Relaxed structures: Ge/Ge0.90625Sn0.09375 on Si0.3125Ge0.6875(001)

Each layer is strained to the substrate's lattice, and an alloy is one quasirandom cell.

Bulk Ge0.90625Sn0.09375, strained in its (001) plane (29 Ge and 3 Sn atoms), relaxed in r2SCAN+rVV10:
32
Lattice="7.8941 0 0 0 7.8941 0 0 0 11.7095" pbc="T T T"
Ge 3.931 3.888 0.841
Ge 0.017 3.97 0.754
Ge 0.033 7.878 0.772
Ge 3.918 0.058 0.859
Ge 5.939 0.012 2.221
Ge 5.939 3.933 2.222
Ge 1.956 3.951 2.244
Ge 1.955 7.89 2.24
Ge 1.97 5.937 3.641
Ge 1.958 1.956 3.654
Ge 5.938 1.971 3.679
Ge 5.921 5.92 3.663
Ge 0.019 1.952 5.094
Ge 3.93 1.953 5.093
Ge 0.031 5.935 5.082
Ge 3.914 5.936 5.079
Ge 0.02 0.002 6.544
Ge 0.1 3.938 6.46
Ge 3.839 3.955 6.48
Ge 3.931 7.879 6.566
Sn 5.93 4.007 7.944
Ge 1.959 0.017 8.032
Ge 1.954 3.923 8.018
Ge 5.939 7.847 7.952
Ge 1.896 5.915 9.423
Ge 1.968 1.973 9.529
Ge 6.018 6.012 9.499
Sn 5.908 1.898 9.612
Ge 0.027 5.939 10.983
Sn 3.938 5.933 10.987
Ge 0.098 1.965 11.085
Ge 3.834 1.96 11.101

A superlattice of the two layers (93 Ge and 3 Sn atoms), relaxed in r2SCAN:
96
Lattice="7.8941 0 0 0 7.8941 0 0 0 34.6725" pbc="T T T"
Ge 3.954 0.006 0.67
Ge 3.958 3.944 0.679
Ge 7.883 3.955 0.702
Ge 7.887 7.888 0.692
Ge 5.915 0.002 2.122
Ge 5.914 3.947 2.132
Ge 1.979 3.952 2.111
Ge 1.979 7.892 2.108
Ge 1.976 1.974 3.542
Ge 1.98 5.922 3.548
Ge 5.918 1.972 3.557
Ge 5.914 5.924 3.556
Ge 0.003 1.974 4.98
Ge 3.944 1.974 4.985
Ge 0.002 5.922 4.978
Ge 3.946 5.922 4.99
Ge 0.002 0.001 6.413
Ge 3.946 0.002 6.419
Ge 0.002 3.948 6.412
Ge 3.946 3.947 6.418
Ge 1.973 0.001 7.848
Ge 5.923 0.001 7.847
Ge 1.973 3.947 7.848
Ge 5.923 3.947 7.847
Ge 1.974 1.973 9.28
Ge 5.923 1.974 9.281
Ge 1.974 5.922 9.279
Ge 5.922 5.921 9.28
Ge 0.003 1.972 10.713
Ge 3.947 1.972 10.712
Ge 0.003 5.922 10.712
Ge 3.947 5.922 10.712
Ge 0.003 -0.001 12.147
Ge 3.947 0 12.147
Ge 0.005 3.947 12.142
Ge 3.945 3.947 12.142
Ge 1.974 -0.001 13.584
Ge 1.974 3.946 13.581
Ge 5.922 3.947 13.565
Ge 5.923 7.893 13.576
Ge 1.974 1.974 15.018
Ge 5.922 1.979 14.998
Ge 1.973 5.918 15.016
Ge 5.924 5.914 15.002
Ge 3.959 1.978 16.439
Ge 7.884 1.978 16.442
Ge 3.956 5.913 16.438
Ge 7.888 5.914 16.446
Ge 7.875 0.001 17.868
Ge 3.954 3.947 17.879
Ge 7.888 3.943 17.889
Ge 3.966 7.891 17.857
Ge 1.979 0.005 19.253
Ge 1.979 3.94 19.308
Ge 5.916 3.949 19.334
Ge 5.915 7.887 19.329
Ge 1.987 1.943 20.715
Ge 1.973 5.948 20.69
Ge 5.908 1.969 20.765
Ge 5.918 5.919 20.783
Ge 0.023 1.947 22.146
Ge 3.924 1.95 22.201
Ge 0.045 5.938 22.167
Ge 3.898 5.941 22.17
Ge 0.106 3.929 23.536
Ge 0.024 0.009 23.627
Ge 3.832 3.96 23.577
Ge 3.926 7.876 23.668
Sn 5.934 4.005 25.037
Ge 5.942 7.85 25.046
Ge 1.955 0.019 25.13
Ge 1.948 3.92 25.115
Ge 1.894 5.914 26.519
Ge 1.966 1.971 26.629
Ge 6.021 6.015 26.599
Sn 5.905 1.895 26.722
Ge 0.033 5.942 28.087
Sn 3.935 5.936 28.091
Ge 0.104 1.959 28.193
Ge 3.823 1.954 28.214
Ge 0.022 3.971 29.564
Ge 0.05 7.874 29.602
Ge 3.898 0.054 29.695
Ge 3.925 3.888 29.657
Ge 5.942 0.018 31.026
Ge 5.942 3.929 31.023
Ge 1.951 3.96 31.07
Ge 1.95 7.884 31.122
Ge 1.945 1.987 32.51
Ge 5.95 1.974 32.485
Ge 1.968 5.909 32.528
Ge 5.922 5.92 32.451
Ge 3.953 1.98 33.901
Ge 3.965 5.917 33.919
Ge 7.873 5.916 33.927
Ge 7.888 1.98 33.956
